Relaxed crystal structures

Nb2CP (P63/mmc), relaxed in PBEsol:
{"group": "P6_3/mmc", "cell": {"a": 3.266, "c": 11.536}, "sites": [["Nb", "4f", "1/3", "2/3", 0.5998], ["C", "2a", 0, 0, 0], ["P", "2c", "1/3", "2/3", 0.25]]}

Ni2ZnP (Pnma), relaxed in r2SCAN:
{"group": "Pnma", "cell": {"a": 5.739, "b": 6.276, "c": 5.301}, "sites": [["Zn", "4c", 0.0121, 0.25, 0.1655], ["Ni", "8d", 0.2004, 0.0499, 0.5818], ["P", "4c", 0.3707, 0.25, 0.8759]]}

Zr2CoP (P21/m), relaxed in PBEsol:
{"group": "P2_1/m", "cell": {"a": 5.211, "b": 3.607, "c": 7.341, "beta": 110.43}, "sites": [["Zr", "2e", 0.2068, 0.25, 0.4193], ["Zr", "2e", 0.7255, 0.25, 0.9361], ["Co", "2e", 0.1485, 0.25, 0.7908], ["P", "2e", 0.642, 0.25, 0.2892]]}
